Relaxed surfaces of InAl3As4 (P-43m)

Miller indices refer to the conventional cell with roughly a = 5.8 Å. A slab's termination, or an adsorbate's site, needn't be the most stable one. Unless it was free, the lattice is the bulk crystal's, which may come from another functional.

A (100) slab with H added as an adsorbate (6 Al, 8 As, 1 H and 2 In atoms), relaxed in r2SCAN with the first 11 atoms held:
17
Lattice="5.7798 0 0 0 5.7798 0 0 0 25.8996" pbc="T T F"
Al 2.89 0 7.23
As 4.406 1.725 7.192
As 1.374 4.055 7.192
In 0 0 8.754
Al 2.89 2.89 8.81
As 1.504 1.497 10.316
As 4.275 4.283 10.316
Al 2.89 0 11.707
Al 0 2.89 11.693
As 4.283 1.504 13.084
As 1.497 4.275 13.084
Al 2.998 2.993 14.581
In 5.57 5.588 14.713
Al 0.115 2.681 14.817
As 1.847 1.179 15.863
As 4.421 3.906 16.305
H 1.313 1.865 17.104

A (100) slab with H added as an adsorbate (6 Al, 8 As, 1 H and 2 In atoms, net moment 0.3 μB), relaxed in r2SCAN with the first 11 atoms held:
17
Lattice="5.7798 0 0 0 5.7798 0 0 0 25.8996" pbc="T T F"
Al 2.89 0 7.23
As 4.406 1.725 7.192
As 1.374 4.055 7.192
In 0 0 8.754
Al 2.89 2.89 8.81
As 1.504 1.497 10.316
As 4.275 4.283 10.316
Al 2.89 0 11.707
Al 0 2.89 11.693
As 4.283 1.504 13.084
As 1.497 4.275 13.084
In 0.048 0.041 14.65
Al 2.892 2.902 14.601
As 4.243 4.3 16.109
As 1.629 1.479 16.178
Al 5.5 2.548 17.205
H 5.025 2.019 18.612

A (100) slab (6 Al, 8 As and 2 In atoms), relaxed in r2SCAN with the first 11 atoms held:
16
Lattice="5.7798 0 0 0 5.7798 0 0 0 25.8996" pbc="T T F"
Al 2.89 0 7.23
As 4.406 1.725 7.192
As 1.374 4.055 7.192
In 0 0 8.754
Al 2.89 2.89 8.81
As 1.504 1.497 10.316
As 4.275 4.283 10.316
Al 2.89 0 11.707
Al 0 2.89 11.693
As 4.283 1.504 13.084
As 1.497 4.275 13.084
Al 2.888 2.888 14.589
In 0 5.777 14.644
As 1.727 1.369 16.206
Al 0.005 2.888 16.167
As 4.059 4.403 16.208

A (100) slab (6 Al, 8 As and 2 In atoms), relaxed in HSE06+D4 with the first 11 atoms held:
16
Lattice="5.7798 0 0 0 5.7798 0 0 0 25.8996" pbc="T T F"
Al 2.89 0 7.23
As 4.406 1.725 7.192
As 1.374 4.055 7.192
In 0 0 8.754
Al 2.89 2.89 8.81
As 1.504 1.497 10.316
As 4.275 4.283 10.316
Al 2.89 0 11.707
Al 0 2.89 11.693
As 4.283 1.504 13.084
As 1.497 4.275 13.084
In 0 0 14.616
Al 2.89 2.89 14.566
Al 0 2.89 16.096
As 1.724 1.368 16.164
As 4.055 4.412 16.164

A (100) slab with H added as an adsorbate (6 Al, 8 As, 1 H and 2 In atoms, net moment 1 μB), relaxed in HSE06+D4 with the first 11 atoms held:
17
Lattice="5.7798 0 0 0 5.7798 0 0 0 25.8996" pbc="T T F"
Al 2.89 0 7.23
As 4.406 1.725 7.192
As 1.374 4.055 7.192
In 0 0 8.754
Al 2.89 2.89 8.81
As 1.504 1.497 10.316
As 4.275 4.283 10.316
Al 2.89 0 11.707
Al 0 2.89 11.693
As 4.283 1.504 13.084
As 1.497 4.275 13.084
In 0.132 0.144 14.597
Al 2.808 2.825 14.551
As 4.437 4.133 15.846
As 1.816 1.332 16.202
Al 5.775 2.573 17.123
H 5.336 2.363 18.625

A (100) slab with H added as an adsorbate (6 Al, 8 As, 1 H and 2 In atoms), relaxed in HSE06+D4 with the first 11 atoms held:
17
Lattice="5.7798 0 0 0 5.7798 0 0 0 25.8996" pbc="T T F"
Al 2.89 0 7.23
As 4.406 1.725 7.192
As 1.374 4.055 7.192
In 0 0 8.754
Al 2.89 2.89 8.81
As 1.504 1.497 10.316
As 4.275 4.283 10.316
Al 2.89 0 11.707
Al 0 2.89 11.693
As 4.283 1.504 13.084
As 1.497 4.275 13.084
In 0.041 0.032 14.612
Al 2.899 2.907 14.569
As 1.611 1.48 16.131
As 4.211 4.327 16.081
Al 5.45 2.531 17.143
H 4.95 1.952 18.523
